Relaxed structures from a DFT study of CH3NH adsorbed on Rh(111)

They can include metastable forms and reference structures, such as a clean host or a free molecule. Learned potentials proposed many of the starting structures, and made any amorphous part.

A slab (CH4NRh64), relaxed in rev-vdW-DF2 with the first 32 atoms held:
70
Lattice="10.7803 0 0 -5.3901 9.336 0 0 0 22.5" pbc="T T F"
Rh 0 1.556 6
Rh 2.695 1.556 6
Rh 5.39 1.556 6
Rh 8.085 1.556 6
Rh -1.347 3.89 6
Rh 1.347 3.89 6
Rh 4.043 3.89 6
Rh 6.738 3.89 6
Rh -2.695 6.224 6
Rh 0 6.224 6
Rh 2.695 6.224 6
Rh 5.39 6.224 6
Rh -4.043 8.558 6
Rh -1.348 8.558 6
Rh 1.348 8.558 6
Rh 4.043 8.558 6
Rh 1.347 0.778 8.2
Rh 4.043 0.778 8.2
Rh 6.738 0.778 8.2
Rh 9.433 0.778 8.2
Rh 0 3.112 8.2
Rh 2.695 3.112 8.2
Rh 5.39 3.112 8.2
Rh 8.085 3.112 8.2
Rh -1.347 5.446 8.2
Rh 1.347 5.446 8.2
Rh 4.043 5.446 8.2
Rh 6.738 5.446 8.2
Rh -2.695 7.78 8.2
Rh 0 7.78 8.2
Rh 2.695 7.78 8.2
Rh 5.39 7.78 8.2
Rh 2.687 0.005 10.366
Rh 5.385 0.006 10.364
Rh 8.081 0.005 10.364
Rh 10.774 0 10.352
Rh -1.35 2.344 10.372
Rh 1.341 2.344 10.368
Rh 4.033 2.337 10.367
Rh 6.736 2.337 10.367
Rh -2.683 4.661 10.394
Rh -0.006 4.665 10.367
Rh 2.672 4.659 10.393
Rh 5.385 4.664 10.376
Rh -1.351 7.003 10.359
Rh 1.344 7.002 10.362
Rh 4.037 6.993 10.362
Rh 6.734 6.992 10.361
Rh -0.005 1.497 12.493
Rh 2.692 1.552 12.537
Rh 5.381 1.566 12.534
Rh 8.072 1.554 12.534
Rh 4.02 3.89 12.539
Rh 6.745 3.887 12.539
Rh -2.713 6.24 12.531
Rh 2.696 6.235 12.527
Rh 5.383 6.222 12.534
Rh -0.012 6.292 12.51
Rh -4.052 8.551 12.527
Rh -1.362 8.575 12.527
Rh 1.349 8.574 12.531
Rh 4.035 8.551 12.528
Rh -1.336 3.908 12.65
Rh 1.32 3.908 12.648
N -0.009 3.857 14.235
H -0.011 2.931 14.681
H -0.007 5.896 14.846
C -0.007 4.883 15.289
H -0.908 4.783 15.917
H 0.896 4.783 15.913

A slab (CH4NRh64), relaxed in rev-vdW-DF2 with the first 32 atoms held:
70
Lattice="10.7803 0 0 -5.3901 9.336 0 0 0 22.5" pbc="T T F"
Rh 0 1.556 6
Rh 2.695 1.556 6
Rh 5.39 1.556 6
Rh 8.085 1.556 6
Rh -1.347 3.89 6
Rh 1.347 3.89 6
Rh 4.043 3.89 6
Rh 6.738 3.89 6
Rh -2.695 6.224 6
Rh 0 6.224 6
Rh 2.695 6.224 6
Rh 5.39 6.224 6
Rh -4.043 8.558 6
Rh -1.348 8.558 6
Rh 1.348 8.558 6
Rh 4.043 8.558 6
Rh 1.347 0.778 8.2
Rh 4.043 0.778 8.2
Rh 6.738 0.778 8.2
Rh 9.433 0.778 8.2
Rh 0 3.112 8.2
Rh 2.695 3.112 8.2
Rh 5.39 3.112 8.2
Rh 8.085 3.112 8.2
Rh -1.347 5.446 8.2
Rh 1.347 5.446 8.2
Rh 4.043 5.446 8.2
Rh 6.738 5.446 8.2
Rh -2.695 7.78 8.2
Rh 0 7.78 8.2
Rh 2.695 7.78 8.2
Rh 5.39 7.78 8.2
Rh 0.001 0.006 10.376
Rh 2.692 0 10.367
Rh 5.383 0.001 10.364
Rh 8.09 0.009 10.362
Rh 1.34 2.341 10.367
Rh 4.035 2.336 10.364
Rh 6.736 2.338 10.362
Rh -1.351 2.358 10.393
Rh -2.696 4.675 10.366
Rh -0.012 4.668 10.368
Rh 2.687 4.673 10.366
Rh 5.388 4.671 10.359
Rh -4.03 6.995 10.394
Rh -1.357 7 10.372
Rh 1.344 7.007 10.352
Rh 4.049 7.01 10.361
Rh 5.377 1.547 12.53
Rh 8.076 1.55 12.527
Rh -0.011 1.576 12.54
Rh 2.683 1.559 12.534
Rh 1.349 3.895 12.537
Rh 4.02 3.893 12.527
Rh 6.672 3.866 12.509
Rh 2.696 6.236 12.527
Rh 5.368 6.232 12.53
Rh 0.048 6.257 12.493
Rh -4.037 8.553 12.539
Rh -1.353 8.571 12.534
Rh 1.35 8.569 12.528
Rh 4.041 8.565 12.534
Rh -1.378 3.906 12.647
Rh -2.704 6.205 12.649
N -2.003 5.079 14.235
H -1.204 5.542 14.686
H 7.01 4.054 14.833
C 7.884 4.561 15.282
H 8.418 3.829 15.91
H 7.514 5.389 15.909
